Relaxed structures from a DFT study of CH3CHCHN(CH3)CH3 adsorbed on Al-terminated θ-CuAl2(001)

They can include metastable forms and reference structures, such as a clean host or a free molecule. Learned potentials proposed many of the starting structures, and made any amorphous part.

A slab (Al64C5Cu24H11N), relaxed in rev-vdW-DF2 with the first 48 atoms held:
105
Lattice="12.0884 0 0 0 12.0884 0 0 0 25" pbc="T T F"
Al 3.979 0.957 6
Al 10.023 0.957 6
Al 0.957 2.065 6
Al 7.001 2.065 6
Al 5.088 3.979 6
Al 11.132 3.979 6
Al 2.065 5.088 6
Al 8.11 5.088 6
Al 3.979 7.001 6
Al 10.023 7.001 6
Al 0.957 8.11 6
Al 7.001 8.11 6
Al 5.088 10.023 6
Al 11.132 10.023 6
Al 2.065 11.132 6
Al 8.11 11.132 6
Cu 0 0 7.218
Cu 6.044 0 7.218
Cu 3.022 3.022 7.218
Cu 9.066 3.022 7.218
Cu 0 6.044 7.218
Cu 6.044 6.044 7.218
Cu 3.022 9.066 7.218
Cu 9.066 9.066 7.218
Al 2.065 0.957 8.435
Al 8.11 0.957 8.435
Al 5.088 2.065 8.435
Al 11.132 2.065 8.435
Al 0.957 3.979 8.435
Al 7.001 3.979 8.435
Al 3.979 5.088 8.435
Al 10.023 5.088 8.435
Al 2.065 7.001 8.435
Al 8.11 7.001 8.435
Al 5.088 8.11 8.435
Al 11.132 8.11 8.435
Al 0.957 10.023 8.435
Al 7.001 10.023 8.435
Al 3.979 11.132 8.435
Al 10.023 11.132 8.435
Cu 0 0 9.653
Cu 6.044 0 9.653
Cu 3.022 3.022 9.653
Cu 9.066 3.022 9.653
Cu 0 6.044 9.653
Cu 6.044 6.044 9.653
Cu 3.022 9.066 9.653
Cu 9.066 9.066 9.653
Al 3.976 0.927 10.82
Al 7.024 2.045 10.806
Al 0.959 2.072 10.811
Al 5.122 3.949 10.813
Al 11.163 3.983 10.791
Al 2.094 5.106 10.803
Al 8.125 5.098 10.786
Al 3.982 7.01 10.848
Al 10.011 6.985 10.794
Al 6.979 8.134 10.805
Al 0.937 8.151 10.818
Al 5.103 10.024 10.819
Al 11.104 10.05 10.823
Al 2.059 11.146 10.821
Al 9.971 0.922 10.88
Al 8.122 11.129 10.928
Cu 3.049 2.999 12.114
Cu 9.098 3.047 12.096
Cu 6.023 6.045 12.119
Cu 0.019 6.062 12.103
Cu 9.057 9.039 12.102
Cu 3.019 9.073 12.133
Cu 12.006 0.012 12.175
Cu 6.097 12.056 12.171
Al 11.263 2.232 12.996
Al 8.139 6.915 13.036
Al 2.082 0.919 13.105
Al 5.132 2.092 13.084
Al 1.032 4.036 13.145
Al 6.999 3.994 13.087
Al 3.942 5.099 13.101
Al 10.044 5.119 13.107
Al 2.106 6.968 13.097
Al 11.182 8.126 13.058
Al 5.199 8.24 13.073
Al 0.936 10.028 13.118
Al 3.956 11.154 13.111
Al 7.915 1.261 13.29
Al 7.107 10.02 13.308
Al 10.176 10.859 13.37
C 8.628 0.697 15.103
C 9.062 11.313 15.11
H 10.718 1.39 15.169
H 9.259 8.734 15.23
N 7.883 10.349 15.212
H 9.526 2.633 15.631
H 6.245 11.659 15.649
C 9.751 1.557 15.684
H 7.771 0.847 15.782
H 7.601 8.316 15.766
C 8.388 9.084 15.799
H 9.678 11.127 16.018
C 6.778 10.813 16.099
H 6.066 9.983 16.211
H 9.94 1.297 16.743
H 8.689 9.26 16.846
H 7.171 11.097 17.09

A slab (Al64C5Cu24H11N), relaxed in rev-vdW-DF2 with the first 48 atoms held:
105
Lattice="12.0884 0 0 0 12.0884 0 0 0 25" pbc="T T F"
Al 3.979 0.957 6
Al 10.023 0.957 6
Al 0.957 2.065 6
Al 7.001 2.065 6
Al 5.088 3.979 6
Al 11.132 3.979 6
Al 2.065 5.088 6
Al 8.11 5.088 6
Al 3.979 7.001 6
Al 10.023 7.001 6
Al 0.957 8.11 6
Al 7.001 8.11 6
Al 5.088 10.023 6
Al 11.132 10.023 6
Al 2.065 11.132 6
Al 8.11 11.132 6
Cu 0 0 7.218
Cu 6.044 0 7.218
Cu 3.022 3.022 7.218
Cu 9.066 3.022 7.218
Cu 0 6.044 7.218
Cu 6.044 6.044 7.218
Cu 3.022 9.066 7.218
Cu 9.066 9.066 7.218
Al 2.065 0.957 8.435
Al 8.11 0.957 8.435
Al 5.088 2.065 8.435
Al 11.132 2.065 8.435
Al 0.957 3.979 8.435
Al 7.001 3.979 8.435
Al 3.979 5.088 8.435
Al 10.023 5.088 8.435
Al 2.065 7.001 8.435
Al 8.11 7.001 8.435
Al 5.088 8.11 8.435
Al 11.132 8.11 8.435
Al 0.957 10.023 8.435
Al 7.001 10.023 8.435
Al 3.979 11.132 8.435
Al 10.023 11.132 8.435
Cu 0 0 9.653
Cu 6.044 0 9.653
Cu 3.022 3.022 9.653
Cu 9.066 3.022 9.653
Cu 0 6.044 9.653
Cu 6.044 6.044 9.653
Cu 3.022 9.066 9.653
Cu 9.066 9.066 9.653
Al 10 0.924 10.797
Al 3.968 0.961 10.82
Al 0.953 2.063 10.82
Al 6.962 2.086 10.817
Al 5.062 4.004 10.816
Al 11.13 3.951 10.797
Al 8.127 5.101 10.793
Al 10.013 6.985 10.787
Al 0.975 8.087 10.8
Al 6.979 8.126 10.808
Al 5.09 10.006 10.811
Al 11.159 9.988 10.815
Al 2.097 11.135 10.818
Al 2.093 5.13 10.891
Al 3.978 6.983 10.919
Al 8.099 11.124 10.857
Cu 6.047 -0.001 12.134
Cu 9.052 3.01 12.101
Cu 12.071 6.022 12.095
Cu 6.073 6.055 12.101
Cu 9.059 9.086 12.128
Cu 0.024 12.064 12.115
Cu 3.011 3.096 12.178
Cu 3.055 9.024 12.154
Al 0.781 3.83 13.02
Al 8.197 6.963 13.048
Al 2.122 0.917 13.098
Al 8.147 0.923 13.098
Al 5.099 2.082 13.11
Al 7.005 3.94 13.068
Al 10.01 5.067 13.122
Al 11.122 8.118 13.082
Al 6.841 9.884 13.072
Al 0.936 9.993 13.091
Al 3.979 11.139 13.118
Al 10.012 11.17 13.102
Al 11.054 1.975 13.152
Al 1.755 7.266 13.303
Al 5.045 7.979 13.319
Al 4.32 4.868 13.383
H 1.853 5.254 14.636
C 2.27 6.234 14.969
C 3.767 5.953 15.083
N 4.654 7.193 15.208
H 6.371 5.948 15.287
H 3.156 8.657 15.59
C 5.927 6.781 15.848
H 6.63 7.627 15.856
H 3.96 5.358 16.003
H 0.418 6.322 16.103
C 4.073 8.273 16.051
H 4.803 9.095 16.111
C 1.485 6.554 16.254
H 1.539 7.605 16.568
H 5.73 6.454 16.883
H 1.843 5.935 17.098
H 3.857 7.897 17.064

A slab (Al64C5Cu24H11N), relaxed in rev-vdW-DF2 with the first 48 atoms held:
105
Lattice="12.0884 0 0 0 12.0884 0 0 0 25" pbc="T T F"
Al 3.979 0.957 6
Al 10.023 0.957 6
Al 0.957 2.065 6
Al 7.001 2.065 6
Al 5.088 3.979 6
Al 11.132 3.979 6
Al 2.065 5.088 6
Al 8.11 5.088 6
Al 3.979 7.001 6
Al 10.023 7.001 6
Al 0.957 8.11 6
Al 7.001 8.11 6
Al 5.088 10.023 6
Al 11.132 10.023 6
Al 2.065 11.132 6
Al 8.11 11.132 6
Cu 0 0 7.218
Cu 6.044 0 7.218
Cu 3.022 3.022 7.218
Cu 9.066 3.022 7.218
Cu 0 6.044 7.218
Cu 6.044 6.044 7.218
Cu 3.022 9.066 7.218
Cu 9.066 9.066 7.218
Al 2.065 0.957 8.435
Al 8.11 0.957 8.435
Al 5.088 2.065 8.435
Al 11.132 2.065 8.435
Al 0.957 3.979 8.435
Al 7.001 3.979 8.435
Al 3.979 5.088 8.435
Al 10.023 5.088 8.435
Al 2.065 7.001 8.435
Al 8.11 7.001 8.435
Al 5.088 8.11 8.435
Al 11.132 8.11 8.435
Al 0.957 10.023 8.435
Al 7.001 10.023 8.435
Al 3.979 11.132 8.435
Al 10.023 11.132 8.435
Cu 0 0 9.653
Cu 6.044 0 9.653
Cu 3.022 3.022 9.653
Cu 9.066 3.022 9.653
Cu 0 6.044 9.653
Cu 6.044 6.044 9.653
Cu 3.022 9.066 9.653
Cu 9.066 9.066 9.653
Al 3.944 0.945 10.821
Al 10.034 0.962 10.841
Al 0.957 2.076 10.819
Al 6.999 2.076 10.815
Al 5.106 3.964 10.76
Al 11.164 3.958 10.818
Al 8.125 5.102 10.796
Al 10.017 6.985 10.808
Al 0.984 8.087 10.83
Al 7.008 8.135 10.794
Al 5.098 10.029 10.805
Al 11.173 9.998 10.81
Al 2.069 11.127 10.822
Al 8.13 11.156 10.8
Al 3.931 6.946 10.866
Al 2.046 5.07 10.958
Cu 6.023 0.01 12.119
Cu 9.073 3.003 12.121
Cu 12.08 6.029 12.104
Cu 6.049 6.07 12.109
Cu 9.097 9.066 12.106
Cu 12.083 12.071 12.119
Cu 3 3.04 12.163
Cu 3.037 9.02 12.153
Al 5.25 8.266 12.967
Al 8.126 0.916 13.105
Al 2.034 0.959 13.145
Al 5.145 2.114 13.052
Al 11.247 2.142 13.071
Al 7.017 3.983 13.087
Al 9.968 5.112 13.065
Al 8.148 6.994 13.096
Al 11.191 8.142 13.071
Al 0.964 9.997 13.125
Al 3.905 11.186 13.088
Al 9.989 11.158 13.091
Al 4.195 4.925 13.19
Al 2.021 6.993 13.233
Al 7.086 10.094 13.154
Al 0.957 4.037 13.395
N 3.822 5.391 15.146
C 2.399 5.965 15.081
C 1.314 4.903 15.204
H 4.519 7.398 15.172
H 11.776 6.376 15.287
H 3.474 3.332 15.615
H 5.764 6.166 15.557
C 4.71 6.446 15.691
H 1.634 4.081 15.868
H 11.334 4.774 15.914
C 0.066 5.507 15.852
H 2.331 6.692 15.92
C 3.981 4.207 16.038
H 5.054 3.982 16.108
H 4.488 6.593 16.762
H 0.28 5.861 16.879
H 3.581 4.427 17.042
